Relaxed point defects in SbKLa2Te2 (P-3m1)

Each is one defect in a periodic cell, named by the atoms that it adds and removes. Nearby atoms may have rearranged, and its site needn't be the most stable one. Unless it was free, the lattice is the bulk crystal's, which may come from another functional.

La in place of one Te atom (K9La19Sb9Te17, charge +5), loosely relaxed in r2SCAN+rVV10:
54
Lattice="-13.9706 0 0 -6.9853 -12.0989 0 -6.9853 4.033 11.8718" pbc="T T T"
Sb -13.964 -7.806 0.101
Sb -16.073 -4.16 0.122
Sb -11.836 -4.154 0.105
La -6.985 -9.408 1.8
La -16.331 -9.37 1.878
La -11.605 -9.37 1.888
La -9.33 -5.433 1.899
La -4.635 -5.434 1.891
La -11.685 -1.335 1.888
La -2.28 -1.326 1.902
La -6.985 -1.344 2.003
La -13.951 -5.381 2.193
Te -18.622 -10.749 3.585
Te -13.972 -10.706 3.567
Te -9.311 -10.742 3.598
Te -6.98 -6.726 3.596
Te -9.346 -2.707 3.582
Te -4.622 -2.711 3.578
Te -16.36 -6.762 3.693
Te -11.563 -6.765 3.707
Te -13.962 -2.605 3.703
K -18.607 -8.066 5.824
K -9.32 -8.062 5.84
K -13.966 0 5.821
K -4.68 -0.006 5.846
K -13.979 -8.101 5.92
K -16.332 -4.023 5.92
K -11.605 -4.018 5.93
K -6.984 -4.017 5.855
K -9.296 -0.003 5.853
Te -23.231 -5.438 8.144
Te -18.682 -5.45 8.138
Te -13.976 -5.381 8.127
Te -16.272 -1.275 8.118
Te -11.668 -1.264 8.14
Te -18.58 2.68 8.127
Te -9.386 2.677 8.143
Te -20.956 -1.342 8.165
La -16.278 -6.711 9.894
La -11.668 -6.712 9.883
La -18.608 -2.7 9.871
La -13.975 -2.717 9.879
La -9.324 -2.704 9.876
La -6.979 1.36 9.89
La -13.95 2.677 9.916
La -16.845 1.035 10.124
La -20.957 -6.091 10.168
La -11.098 1.035 10.166
Sb -23.167 -8.14 11.645
Sb -18.74 -8.131 11.669
Sb -13.978 0.136 11.656
Sb -13.97 -8.084 11.799
Sb -16.314 -4.02 11.792
Sb -11.628 -4.022 11.786

La in place of one Te atom (K9La19Sb9Te17, charge -1), loosely relaxed in r2SCAN+rVV10:
54
Lattice="-13.9706 0 0 -6.9853 -12.0989 0 -6.9853 4.033 11.8718" pbc="T T T"
Sb -20.916 -12.073 0.017
Sb -11.613 -12.077 0.033
Sb -16.262 -12.03 0.041
Sb -18.609 -8.062 0.002
Sb -9.267 -8.056 0.021
Sb -11.687 -4.061 0.019
Sb -6.898 -4.026 0.057
La -14.021 -5.393 1.772
La -9.287 -5.326 1.842
La -11.572 -1.361 1.83
La -16.246 -9.371 1.868
La -11.596 -9.372 1.89
La -6.92 -9.376 1.908
La -4.61 -5.368 1.864
La -6.984 -1.332 1.901
La -2.286 -1.323 1.903
Te -11.732 -6.659 3.59
Te -13.961 -2.773 3.601
Te -18.558 -10.742 3.66
Te -13.931 -10.717 3.672
Te -16.295 -6.719 3.699
Te -6.931 -6.688 3.67
Te -9.306 -2.681 3.724
Te -4.614 -2.677 3.657
Te -23.194 -10.669 4.006
K -9.45 -7.497 5.692
K -13.508 -0.398 5.709
K -18.602 -8.057 5.93
K -13.982 -8.035 5.936
K -16.279 -4.051 5.928
K -20.89 -4.003 5.948
K -11.63 -4.029 5.945
K -4.816 -0.095 5.877
K -9.243 0.04 5.956
La -15.606 1.728 7.329
Te -16.266 -1.228 8.135
Te -18.493 2.666 8.119
Te -18.603 -5.396 8.219
Te -23.23 -5.336 8.233
Te -13.919 -5.34 8.224
Te -20.923 -1.336 8.221
Te -11.569 -1.324 8.249
Te -9.316 2.723 8.206
La -20.943 -6.766 9.994
La -25.559 -6.706 10.016
La -16.261 -6.712 10.014
La -23.233 -2.66 10.04
La -18.595 -2.678 10.009
La -13.926 -2.639 10.028
La -20.947 1.356 10.016
La -11.698 1.389 10.001
La -16.304 1.32 10.286
Sb -20.902 -4.09 11.835
Sb -9.352 0.076 11.82

La in place of one Te atom (K9La19Sb9Te17, charge +2, atomic moments summing to 1.3 μB), loosely relaxed in r2SCAN+rVV10:
54
Lattice="-13.9706 0 0 -6.9853 -12.0989 0 -6.9853 4.033 11.8718" pbc="T T T"
Sb -13.988 -7.943 0.049
Sb -16.188 -4.111 0.058
La -16.35 -9.409 1.893
La -11.666 -9.416 1.89
La -7.023 -9.43 1.856
La -9.341 -5.398 1.885
La -4.692 -5.42 1.889
La -13.879 -5.332 1.939
La -11.676 -1.365 1.883
La -7.043 -1.372 1.854
La -2.351 -1.36 1.892
Te -14.006 -10.779 3.61
Te -9.347 -10.772 3.636
Te -16.225 -6.676 3.583
Te -9.351 -2.709 3.634
Te -4.699 -2.707 3.608
Te -18.676 -10.771 3.653
Te -11.62 -6.774 3.689
Te -7.025 -6.755 3.655
Te -14.009 -2.651 3.686
K -18.455 -7.954 5.51
K -23.297 -8.088 5.943
K -13.99 -8.116 5.915
K -16.36 -4.03 5.915
K -11.673 -4.043 5.908
K -7.042 -4.041 5.896
K -14.003 -0.02 5.926
K -9.342 -0.044 5.897
K -4.701 -0.018 5.893
Te -14.015 -5.401 8.144
Te -18.725 -5.544 8.166
Te -23.35 -5.378 8.156
Te -20.981 -1.366 8.178
Te -11.68 -1.377 8.162
Te -16.33 -1.336 8.179
Te -18.631 2.665 8.175
Te -9.466 2.684 8.162
La -19.532 -8.642 8.66
La -11.692 -6.738 9.94
La -23.323 -2.704 9.938
La -18.65 -2.693 9.94
La -14.006 -2.719 9.941
La -20.961 1.317 9.944
La -16.223 -6.682 10.007
La -16.315 1.331 9.965
La -21.189 -6.432 10.205
La -11.501 1.015 10.238
Sb -18.72 -8.112 11.719
Sb -16.349 -4.047 11.84
Sb -11.672 -4.048 11.845
Sb -18.608 0.009 11.804
Sb -7.022 3.991 11.844
Sb -14.031 -0.054 11.864
Sb -16.378 4.013 11.86

La in place of one Te atom (K9La19Sb9Te17, charge +4, atomic moments summing to 0.5 μB), loosely relaxed in r2SCAN+rVV10:
54
Lattice="-13.9706 0 0 -6.9853 -12.0989 0 -6.9853 4.033 11.8718" pbc="T T T"
Sb -14.003 -7.885 0.062
Sb -16.1 -4.154 0.117
La -7.019 -9.426 1.844
La -16.362 -9.412 1.908
La -11.663 -9.41 1.894
La -9.336 -5.411 1.913
La -4.681 -5.439 1.91
La -11.67 -1.353 1.898
La -7.048 -1.372 1.866
La -2.33 -1.355 1.908
La -13.86 -5.339 2.026
Te -14.006 -10.773 3.588
Te -9.35 -10.761 3.622
Te -16.214 -6.688 3.576
Te -9.352 -2.708 3.622
Te -4.69 -2.705 3.573
Te -18.683 -10.771 3.65
Te -11.611 -6.778 3.701
Te -7.016 -6.761 3.657
Te -13.993 -2.646 3.681
K -18.429 -7.945 5.473
K -14.047 -0.084 5.838
K -13.987 -8.13 5.915
K -9.391 -8.061 5.877
K -16.361 -4.027 5.904
K -11.66 -4.005 5.933
K -7.027 -4.031 5.876
K -9.327 -0.053 5.871
K -4.714 -0.026 5.872
Te -14.016 -5.397 8.129
Te -18.767 -5.629 8.17
Te -23.301 -5.402 8.154
Te -20.981 -1.367 8.177
Te -16.332 -1.312 8.169
Te -11.722 -1.21 8.173
Te -18.611 2.644 8.181
Te -9.535 2.652 8.17
La -19.485 -8.682 8.612
La -11.692 -6.731 9.926
La -18.64 -2.685 9.927
La -14.006 -2.71 9.928
La -9.37 -2.685 9.908
La -20.955 1.309 9.941
La -16.206 -6.662 10.017
La -16.483 1.229 10.071
La -21.197 -6.315 10.282
La -11.386 0.975 10.409
Sb -18.758 -8.105 11.65
Sb -16.351 -4.035 11.83
Sb -11.663 -4.037 11.824
Sb -14.041 -0.028 11.832
Sb -16.33 3.99 11.786
Sb -7.014 3.983 11.826
Sb -18.66 -0.036 11.854

La in place of one Sb atom (K9La19Sb8Te18, charge +2, atomic moments summing to 1 μB), relaxed in r2SCAN+rVV10:
54
Lattice="-13.9706 0 0 -6.9853 -12.0989 0 -6.9853 4.033 11.8718" pbc="T T T"
Sb -2.408 -4.08 0.018
Sb -11.767 -3.956 0.024
Sb -7.044 -4.033 0.017
La -16.354 -9.424 1.845
La -11.706 -9.421 1.893
La -14.053 -5.433 1.93
La -9.348 -5.397 1.895
La -4.709 -5.349 1.92
La -6.955 -1.322 1.877
La -2.256 -1.323 1.852
La -7.196 -9.168 2.02
La -11.396 -1.779 2.361
Te -18.839 -10.903 3.35
Te -4.567 -2.604 3.582
Te -9.37 -10.76 3.67
Te -14.049 -10.744 3.659
Te -16.402 -6.769 3.668
Te -11.677 -6.725 3.673
Te -14.041 -2.771 3.743
Te -7.029 -6.629 3.766
Te -8.994 -2.841 3.892
K -18.687 -8.168 5.924
K -14.046 -8.061 5.935
K -20.563 -4.003 5.928
K -16.373 -4.034 5.935
K -11.621 -4.033 5.924
K -14.039 -0.025 5.938
K -9.403 0.02 5.902
K -9.395 -8.098 5.97
K -4.713 0.101 5.954
Te -22.936 -5.204 7.945
Te -14.042 -5.307 8.125
Te -20.999 -1.413 8.13
Te -11.679 -1.366 8.203
Te -16.396 -1.3 8.208
Te -14.053 2.664 8.215
Te -9.375 2.677 8.205
Te -18.54 -5.451 8.28
Te -18.854 2.848 8.52
La -11.358 -6.269 9.456
La -7.19 1.111 9.884
La -20.917 -6.744 9.981
La -16.241 -6.747 10.009
La -23.314 -2.671 9.983
La -18.671 -2.712 9.965
La -14.054 -2.65 9.95
La -11.71 1.333 9.977
La -16.365 1.359 10.024
Sb -11.77 -4.149 11.843
Sb -23.362 -8.059 11.862
La -26.635 -8.012 11.866
Sb -21.006 -4.043 11.854
Sb -16.378 -4.002 11.861
Sb -11.613 4.027 11.864

La in place of one Sb atom (K9La19Sb8Te18, charge +4), loosely relaxed in r2SCAN+rVV10:
54
Lattice="-13.9706 0 0 -6.9853 -12.0989 0 -6.9853 4.033 11.8718" pbc="T T T"
Sb -6.985 -4.128 0.013
Sb -18.746 -8.24 0.058
Sb -9.197 -8.243 0.054
La -6.999 -10.715 0.448
La -16.272 -9.497 1.861
La -11.667 -9.498 1.864
La -13.969 -5.494 1.893
La -9.369 -5.322 1.893
La -4.593 -5.331 1.885
La -11.559 -1.563 1.873
La -2.415 -1.562 1.876
La -6.985 -1.403 1.894
La -6.986 -8.506 2.523
Te -18.929 -10.808 3.269
Te -9.017 -10.808 3.28
Te -16.335 -6.831 3.639
Te -11.598 -6.829 3.636
Te -13.97 -2.741 3.575
Te -13.97 -10.828 3.671
Te -9.348 -2.662 3.693
Te -4.623 -2.669 3.69
Te -6.978 -6.062 4.091
K -23.266 -8.116 5.928
K -18.639 -8.116 5.926
K -13.969 -8.137 5.927
K -16.246 -4.145 5.92
K -11.696 -4.143 5.92
K -13.968 -0.103 5.894
K -18.562 0.008 5.918
K -9.382 0.013 5.916
K -6.988 -3.537 6.067
Te -23.131 -5.335 8.06
Te -18.785 -5.34 8.058
Te -16.301 -1.475 8.178
Te -11.637 -1.474 8.178
Te -18.604 2.615 8.179
Te -13.969 2.606 8.164
Te -9.337 2.612 8.176
Te -20.961 -1.204 8.359
Te -13.975 -5.689 8.577
La -25.235 -6.771 9.715
La -16.678 -6.781 9.717
La -16.276 1.227 9.924
La -11.664 1.229 9.925
La -20.958 -6.811 9.951
La -23.26 -2.721 9.972
La -18.652 -2.719 9.97
La -13.966 -2.73 9.963
La -20.955 1.44 10.028
Sb -20.954 -4.127 11.841
Sb -23.267 -0.075 11.844
Sb -18.64 -0.078 11.843
Sb -16.312 3.933 11.842
Sb -11.63 3.936 11.843

La in place of one Sb atom (K9La19Sb8Te18, charge +6), loosely relaxed in r2SCAN+rVV10:
54
Lattice="-13.9706 0 0 -6.9853 -12.0989 0 -6.9853 4.033 11.8718" pbc="T T T"
Sb -18.747 -8.25 0.049
Sb -9.2 -8.242 0.044
Sb -6.981 -4.167 0.044
La -7.02 -10.578 0.234
La -16.249 -9.492 1.883
La -11.688 -9.49 1.883
La -13.968 -5.492 1.917
La -18.561 -5.339 1.929
La -9.376 -5.327 1.934
La -11.451 -1.572 1.944
La -6.985 -1.409 1.898
La -2.516 -1.577 1.958
La -6.985 -8.5 2.497
Te -18.969 -10.808 3.166
Te -8.984 -10.801 3.189
Te -13.968 -2.684 3.511
Te -13.964 -10.847 3.681
Te -16.329 -6.833 3.658
Te -11.605 -6.832 3.655
Te -9.315 -2.69 3.746
Te -4.658 -2.7 3.754
Te -6.986 -6.138 4.136
K -23.298 -8.167 5.944
K -18.614 -8.165 5.936
K -16.211 -4.121 5.9
K -11.72 -4.121 5.898
K -13.964 -0.075 5.873
K -18.543 0.045 5.936
K -9.39 0.049 5.935
K -13.966 -8.152 5.952
K -6.999 -3.549 6.004
Te -23.08 -5.277 7.979
Te -18.848 -5.267 7.966
Te -16.296 -1.474 8.179
Te -11.634 -1.474 8.175
Te -13.966 2.613 8.178
Te -20.96 -1.288 8.28
Te -18.654 2.643 8.303
Te -9.286 2.644 8.294
Te -13.974 -5.817 8.76
La -16.836 -6.699 9.645
La -25.085 -6.701 9.665
La -20.956 -6.795 9.935
La -13.963 -2.704 9.937
La -16.259 1.223 9.938
La -11.676 1.222 9.937
La -23.272 -2.721 9.976
La -18.642 -2.714 9.969
La -20.958 1.201 9.95
Sb -20.952 -4.117 11.835
Sb -16.304 3.943 11.84
Sb -11.616 3.944 11.839
Sb -23.267 -0.055 11.87
Sb -18.644 -0.055 11.864

La in place of one Sb atom (K9La19Sb8Te18, charge -2), relaxed in r2SCAN+rVV10:
54
Lattice="-13.9706 0 0 -6.9853 -12.0989 0 -6.9853 4.033 11.8718" pbc="T T T"
Sb -13.969 -8.066 0.006
La -9.319 -5.375 1.843
La -4.654 -5.381 1.839
La -6.991 -1.333 1.841
La -16.327 -9.427 1.876
La -11.612 -9.426 1.878
La -6.981 -9.416 1.914
La -13.97 -5.346 1.871
La -2.329 -1.353 1.922
La -11.672 -1.331 1.875
Te -16.304 -6.716 3.648
Te -11.636 -6.716 3.65
Te -9.335 -2.664 3.629
Te -4.666 -2.684 3.646
Te -13.971 -10.754 3.652
Te -18.598 -10.738 3.721
Te -9.339 -10.741 3.72
Te -6.984 -6.725 3.651
Te -13.971 -2.727 3.715
K -18.635 -8.061 5.919
K -13.972 -8.063 5.92
K -9.299 -8.058 5.919
K -16.308 -4.031 5.919
K -11.632 -4.027 5.918
K -6.997 -4.027 5.906
K -13.968 -0.002 5.921
K -9.31 -0.007 5.918
K -4.665 -0.012 5.919
Te -13.969 -5.343 8.134
Te -18.602 2.677 8.118
Te -9.337 2.674 8.129
Te -23.269 -5.381 8.193
Te -18.63 -5.39 8.196
Te -16.301 -1.351 8.194
Te -20.959 -1.348 8.188
Te -11.638 -1.347 8.195
Te -13.967 2.686 8.191
La -25.594 -6.714 9.926
La -16.303 -6.713 9.933
La -20.948 1.335 9.932
La -20.953 -6.734 10.007
La -23.29 -2.685 10.006
La -18.621 -2.687 10.006
La -13.969 -2.717 9.974
La -16.327 1.36 9.962
La -11.615 1.362 9.967
Sb -23.286 -8.066 11.849
Sb -13.974 0.002 11.841
Sb -18.619 -8.066 11.862
La -13.954 -8.066 11.851
Sb -16.297 -4.027 11.861
Sb -11.644 -4.034 11.856
Sb -18.624 -0.011 11.852
Sb -9.311 0.001 11.858

La in place of one Sb atom (K9La19Sb8Te18, charge +3, atomic moments summing to 0.5 μB), loosely relaxed in r2SCAN+rVV10:
54
Lattice="-13.9706 0 0 -6.9853 -12.0989 0 -6.9853 4.033 11.8718" pbc="T T T"
Sb -18.697 -8.205 0.038
Sb -9.243 -8.209 0.036
Sb -6.986 -4.13 0.022
La -6.989 -10.679 0.395
La -16.284 -9.494 1.86
La -11.656 -9.495 1.859
La -13.971 -5.478 1.892
La -9.37 -5.342 1.902
La -4.595 -5.341 1.894
La -11.573 -1.539 1.873
La -2.4 -1.538 1.872
La -6.986 -1.413 1.917
La -6.985 -8.561 2.461
Te -18.878 -10.805 3.345
Te -9.062 -10.804 3.349
Te -16.32 -6.821 3.647
Te -11.62 -6.823 3.645
Te -13.97 -2.755 3.605
Te -13.97 -10.821 3.666
Te -9.365 -2.685 3.694
Te -4.607 -2.687 3.693
Te -6.979 -6.111 4.064
K -23.278 -8.122 5.922
K -18.632 -8.123 5.92
K -13.969 -8.137 5.941
K -16.232 -4.149 5.94
K -11.71 -4.148 5.939
K -13.97 -0.095 5.895
K -18.54 0.01 5.892
K -9.404 0.013 5.89
K -6.984 -3.553 6.042
Te -23.125 -5.311 8.048
Te -18.789 -5.312 8.049
Te -16.287 -1.463 8.181
Te -11.653 -1.462 8.181
Te -18.601 2.594 8.18
Te -13.97 2.615 8.162
Te -9.34 2.595 8.177
Te -20.959 -1.196 8.326
Te -13.973 -5.691 8.586
La -25.213 -6.793 9.725
La -16.702 -6.796 9.727
La -20.955 -6.79 9.941
La -16.265 1.233 9.936
La -11.674 1.234 9.936
La -13.968 -2.751 9.979
La -23.257 -2.718 9.954
La -18.652 -2.719 9.955
La -20.956 1.418 10.022
Sb -20.955 -4.107 11.84
Sb -23.274 -0.073 11.842
Sb -18.635 -0.075 11.843
Sb -16.272 3.93 11.852
Sb -11.672 3.93 11.853

La in place of one Sb atom (K9La19Sb8Te18, charge +1, atomic moments summing to 0.3 μB), loosely relaxed in r2SCAN+rVV10:
54
Lattice="-13.9706 0 0 -6.9853 -12.0989 0 -6.9853 4.033 11.8718" pbc="T T T"
Sb -4.732 -8.073 0
Sb -11.725 -4.054 0.002
Sb -2.4 -4.052 0.032
Sb -7.039 -4.024 0.004
La -2.225 -1.319 1.85
La -16.352 -9.413 1.861
La -11.683 -9.426 1.894
La -7.157 -9.206 1.941
La -14.05 -5.436 1.932
La -9.346 -5.415 1.873
La -4.707 -5.368 1.898
La -6.969 -1.336 1.876
La -11.441 -1.755 2.23
Te -18.848 -10.908 3.338
Te -4.568 -2.61 3.602
Te -14.041 -10.745 3.663
Te -9.361 -10.746 3.685
Te -16.39 -6.765 3.688
Te -11.676 -6.732 3.681
Te -7.042 -6.681 3.739
Te -14.027 -2.773 3.74
Te -9.07 -2.821 3.854
K -18.684 -8.145 5.932
K -20.647 -4.019 5.919
K -16.342 -4.03 5.93
K -11.625 -4.031 5.933
K -14.03 -0.019 5.921
K -9.396 0.017 5.903
K -4.719 0.068 5.945
K -14.032 -8.056 5.954
K -9.398 -8.087 5.98
Te -23.002 -5.225 7.998
Te -14.032 -5.298 8.118
Te -21.006 -1.396 8.136
Te -18.541 -5.456 8.243
Te -16.386 -1.304 8.188
Te -11.678 -1.341 8.192
Te -14.043 2.669 8.215
Te -9.35 2.676 8.22
Te -18.863 2.858 8.555
La -11.406 -6.294 9.593
La -14.046 -2.649 9.945
La -21.113 1.105 9.931
La -20.925 -6.738 9.99
La -16.213 -6.73 10.014
La -23.322 -2.657 9.993
La -18.669 -2.719 9.968
La -16.363 1.343 10.019
La -11.693 1.34 9.985
Sb -16.374 -4.018 11.844
Sb -23.39 -8.058 11.855
La -26.691 -7.973 11.861
Sb -21.006 -4.051 11.866
Sb -11.611 4.028 11.869

La in place of one Sb atom (K9La19Sb8Te18, charge +5, atomic moments summing to 0.3 μB), loosely relaxed in r2SCAN+rVV10:
54
Lattice="-13.9706 0 0 -6.9853 -12.0989 0 -6.9853 4.033 11.8718" pbc="T T T"
Sb -9.209 -8.248 0.048
Sb -6.986 -4.153 0.035
Sb -18.732 -8.246 0.053
La -7 -10.664 0.347
La -16.256 -9.495 1.873
La -11.68 -9.495 1.871
La -13.97 -5.494 1.908
La -9.379 -5.324 1.917
La -4.588 -5.33 1.911
La -11.523 -1.563 1.903
La -2.442 -1.566 1.908
La -6.982 -1.409 1.902
La -6.987 -8.485 2.485
Te -18.951 -10.795 3.217
Te -8.997 -10.794 3.231
Te -11.606 -6.834 3.647
Te -13.968 -2.72 3.556
Te -13.964 -10.841 3.678
Te -16.332 -6.833 3.65
Te -9.343 -2.672 3.714
Te -4.627 -2.677 3.716
Te -6.98 -6.103 4.117
K -23.277 -8.145 5.925
K -18.636 -8.142 5.921
K -13.968 -8.148 5.946
K -16.236 -4.134 5.911
K -11.703 -4.134 5.909
K -13.968 -0.087 5.882
K -18.55 0.021 5.929
K -9.39 0.026 5.924
K -6.991 -3.527 6.035
Te -23.101 -5.304 8.01
Te -18.82 -5.301 8.007
Te -16.293 -1.481 8.182
Te -11.643 -1.481 8.178
Te -18.616 2.624 8.229
Te -13.97 2.61 8.172
Te -9.328 2.622 8.221
Te -20.958 -1.222 8.332
Te -13.972 -5.775 8.71
La -25.143 -6.741 9.686
La -16.774 -6.742 9.676
La -20.956 -6.804 9.941
La -16.265 1.219 9.931
La -11.676 1.219 9.93
La -23.259 -2.715 9.965
La -18.651 -2.713 9.964
La -13.966 -2.729 9.964
La -20.959 1.362 10.006
Sb -20.954 -4.122 11.836
Sb -16.305 3.935 11.842
Sb -11.626 3.935 11.84
Sb -23.27 -0.068 11.856
Sb -18.643 -0.068 11.854

La in place of one Sb atom (K9La19Sb8Te18, charge -1, atomic moments summing to 1.5 μB), relaxed in r2SCAN+rVV10:
54
Lattice="-13.9706 0 0 -6.9853 -12.0989 0 -6.9853 4.033 11.8718" pbc="T T T"
La -4.641 -5.377 1.844
La -6.974 -1.331 1.848
La -16.31 -9.416 1.875
La -11.627 -9.422 1.879
La -6.981 -9.313 1.936
La -13.975 -5.36 1.871
La -9.304 -5.372 1.859
La -11.562 -1.382 1.922
La -2.395 -1.38 1.903
Te -11.635 -6.713 3.647
Te -18.636 -10.756 3.665
Te -13.972 -10.752 3.659
Te -9.315 -10.756 3.674
Te -16.301 -6.72 3.658
Te -6.976 -6.668 3.693
Te -13.977 -2.685 3.663
Te -9.27 -2.696 3.679
Te -4.655 -2.681 3.657
K -18.624 -8.076 5.921
K -13.96 -8.063 5.92
K -9.313 -8.072 5.921
K -16.289 -4.034 5.924
K -11.652 -4.029 5.918
K -6.988 -4.032 5.914
K -13.977 -0.001 5.919
K -9.32 0.01 5.919
K -4.654 0.006 5.922
Te -20.965 -1.404 8.143
Te -23.281 -5.384 8.186
Te -18.685 -5.365 8.153
Te -13.963 -5.384 8.179
Te -16.302 -1.351 8.195
Te -11.64 -1.345 8.184
Te -18.627 2.693 8.171
Te -13.967 2.685 8.186
Te -9.298 2.696 8.177
La -25.54 -6.683 9.944
La -16.398 -6.666 9.903
La -20.957 1.234 9.9
La -20.966 -6.734 9.999
La -23.3 -2.69 10.001
La -18.636 -2.693 9.982
La -13.964 -2.705 9.967
La -16.311 1.355 9.962
La -11.627 1.351 9.963
La -13.98 -8.065 11.847
Sb -13.969 0 11.848
Sb -18.634 -8.063 11.853
Sb -20.954 -4.032 11.869
Sb -16.298 -4.028 11.856
Sb -11.643 -4.026 11.861
Sb -18.626 -0.004 11.855
Sb -9.313 -0.004 11.853
Sb -16.287 4.028 11.86

La in place of one K atom (K8La19Sb9Te18, charge +2), relaxed in r2SCAN+rVV10:
54
Lattice="-13.9706 0 0 -6.9853 -12.0989 0 -6.9853 4.033 11.8718" pbc="T T T"
Sb -13.965 -0.001 0.027
La -16.306 -9.417 1.897
La -11.628 -9.417 1.896
La -6.981 -9.398 1.888
La -13.967 -5.366 1.903
La -9.3 -5.373 1.892
La -4.661 -5.373 1.892
La -11.625 -1.354 1.883
La -6.98 -1.355 1.892
La -2.336 -1.352 1.886
Te -13.967 -10.74 3.631
Te -16.282 -6.729 3.634
Te -11.649 -6.728 3.634
Te -6.981 -6.73 3.659
Te -9.316 -2.685 3.657
Te -4.647 -2.686 3.659
Te -13.966 -2.565 3.826
Te -16.193 1.281 3.827
Te -11.741 1.28 3.827
K -13.966 -8.068 5.936
K -18.583 -8 5.929
K -9.35 -8 5.93
K -16.333 -4.103 5.932
K -11.598 -4.1 5.932
K -6.982 -4.032 5.927
La -13.966 0 5.929
K -9.232 -0.001 5.931
K -4.73 -0.001 5.931
Te -16.192 -1.283 8.035
Te -11.74 -1.283 8.036
Te -13.968 2.563 8.038
Te -23.269 -5.372 8.227
Te -18.634 -5.374 8.226
Te -13.966 -5.37 8.202
Te -20.953 -1.361 8.231
Te -18.618 2.683 8.203
Te -9.317 2.682 8.202
La -25.617 -6.728 9.967
La -20.951 -6.734 9.96
La -16.284 -6.731 9.967
La -23.289 -2.685 9.967
La -18.612 -2.686 9.964
La -13.965 -2.703 9.974
La -20.951 1.353 9.969
La -16.309 1.351 9.978
La -11.626 1.35 9.976
Sb -13.966 -0.001 11.836
Sb -23.278 -8.065 11.866
Sb -18.623 -8.065 11.866
Sb -20.952 -4.034 11.87
Sb -16.293 -4.033 11.866
Sb -11.639 -4.035 11.868
Sb -23.279 -0.002 11.868
Sb -18.624 -0.005 11.867

Te in place of one Sb atom (K24La48Sb23Te49, charge +1), relaxed in r2SCAN+rVV10:
144
Lattice="6.9853 12.0989 -11.8718 6.9853 12.0989 11.8718 13.9706 -8.0659 -11.8718" pbc="T T T"
Te 18.648 5.364 -20.099
K 16.301 4.038 -17.805
K 18.625 8.059 -17.805
Te 16.294 -1.349 -15.54
Te 13.968 2.688 -15.545
Te 18.626 2.689 -15.544
Te 16.297 6.723 -15.544
Te 20.957 6.723 -15.543
Te 18.627 10.756 -15.545
Te 23.287 10.758 -15.541
La 13.964 -2.682 -13.764
La 16.298 1.349 -13.771
La 13.972 5.375 -13.773
La 18.627 5.378 -13.77
La 11.647 9.407 -13.77
La 16.303 9.41 -13.774
La 20.952 9.409 -13.771
La 23.276 13.439 -13.765
Sb 13.97 -0.001 -11.871
Sb 11.641 4.033 -11.872
Sb 16.299 4.031 -11.874
Sb 9.308 8.075 -11.872
Sb 13.972 8.066 -11.876
Sb 18.628 8.066 -11.874
Sb 11.632 12.099 -11.874
Sb 16.298 12.099 -11.873
Sb 20.957 12.099 -11.871
La 13.971 -5.313 -9.953
La 11.637 -1.331 -9.976
La 16.308 -1.332 -9.976
La 9.313 2.685 -9.972
La 13.976 2.689 -9.975
La 18.631 2.69 -9.975
La 11.655 6.71 -9.979
La 16.305 6.717 -9.979
La 20.955 6.717 -9.976
La 9.37 10.723 -9.956
La 13.989 10.747 -9.984
La 18.632 10.749 -9.977
La 23.277 10.74 -9.976
La 16.3 14.789 -9.973
La 20.941 14.785 -9.976
La 25.557 14.753 -9.953
Te 9.319 -2.693 -8.205
Te 13.97 -2.681 -8.193
Te 11.644 1.345 -8.201
Te 16.299 1.343 -8.198
Te 9.317 5.383 -8.205
Te 13.973 5.377 -8.201
Te 18.628 5.376 -8.198
Te 6.987 9.431 -8.229
Te 11.649 9.406 -8.199
Te 16.301 9.407 -8.204
Te 20.956 9.409 -8.198
Te 9.295 13.431 -8.229
Te 13.967 13.434 -8.208
Te 18.627 13.44 -8.203
Te 23.276 13.438 -8.193
Te 20.96 17.472 -8.205
K 6.985 -4.033 -5.936
K 9.312 -0.001 -5.936
K 13.967 0.01 -5.928
K 18.625 0.005 -5.937
K 6.996 4.034 -5.945
K 11.643 4.035 -5.936
K 16.303 4.029 -5.937
K 4.66 8.066 -5.934
K 9.309 8.068 -5.936
K 13.97 8.067 -5.937
K 18.632 8.064 -5.937
K 23.278 8.066 -5.937
K 6.984 12.099 -5.93
K 11.638 12.102 -5.936
K 16.296 12.097 -5.937
K 20.944 12.095 -5.928
K 9.316 16.127 -5.935
K 13.973 16.119 -5.945
K 18.627 16.133 -5.936
Te 6.979 -1.341 -3.668
Te 4.662 2.694 -3.679
Te 9.313 2.692 -3.67
Te 13.975 2.695 -3.668
Te 6.984 6.722 -3.675
Te 11.64 6.725 -3.671
Te 16.292 6.726 -3.676
Te 18.622 10.748 -3.667
Te 9.313 10.755 -3.675
Te 13.967 10.755 -3.67
Te 11.641 14.788 -3.674
Te 16.297 14.786 -3.67
Te 13.97 18.811 -3.679
Te 18.62 18.824 -3.668
Te 18.645 2.701 -3.641
Te 20.954 6.7 -3.643
La 6.998 1.347 -1.898
La 11.642 1.343 -1.9
La 2.382 1.377 -1.918
La 4.663 5.392 -1.896
La 9.31 5.383 -1.896
La 13.954 5.383 -1.893
La 18.572 5.41 -1.916
La 6.984 9.414 -1.897
La 11.635 9.413 -1.894
La 16.286 9.421 -1.893
La 9.311 13.439 -1.895
La 13.965 13.442 -1.895
La 18.627 13.444 -1.899
La 11.633 17.462 -1.896
La 16.304 17.462 -1.895
La 13.97 21.443 -1.919
Te -0.001 -0.001 0.001
Sb 2.323 4.025 0
Sb 6.984 4.032 -0.002
Sb 11.642 4.032 -0.001
Sb 16.309 4.031 0
Sb 4.655 8.064 0
Sb 9.311 8.066 0.001
Sb 13.97 8.066 0.002
Sb 18.631 8.056 0.002
Sb 6.984 12.098 0
Sb 11.642 12.098 0.001
Sb 16.299 12.097 -0.001
Sb 9.314 16.132 0
Sb 13.97 16.132 0
Sb 11.646 20.172 0
La 4.665 2.691 1.894
La 6.989 6.723 1.899
La 11.638 6.722 1.899
La 16.292 6.723 1.897
La 9.314 10.755 1.898
La 13.968 10.755 1.899
La 11.643 14.781 1.899
La 13.971 18.812 1.894
Te 4.653 5.372 3.669
Te 9.313 5.375 3.672
Te 6.985 9.409 3.672
Te 11.643 9.408 3.671
Te 9.313 13.444 3.672
Te 13.972 13.441 3.672
Te 11.643 17.479 3.668
K 9.315 8.071 5.933
K 6.985 12.098 5.93
K 11.638 12.093 5.932
Te 9.292 10.767 8.227
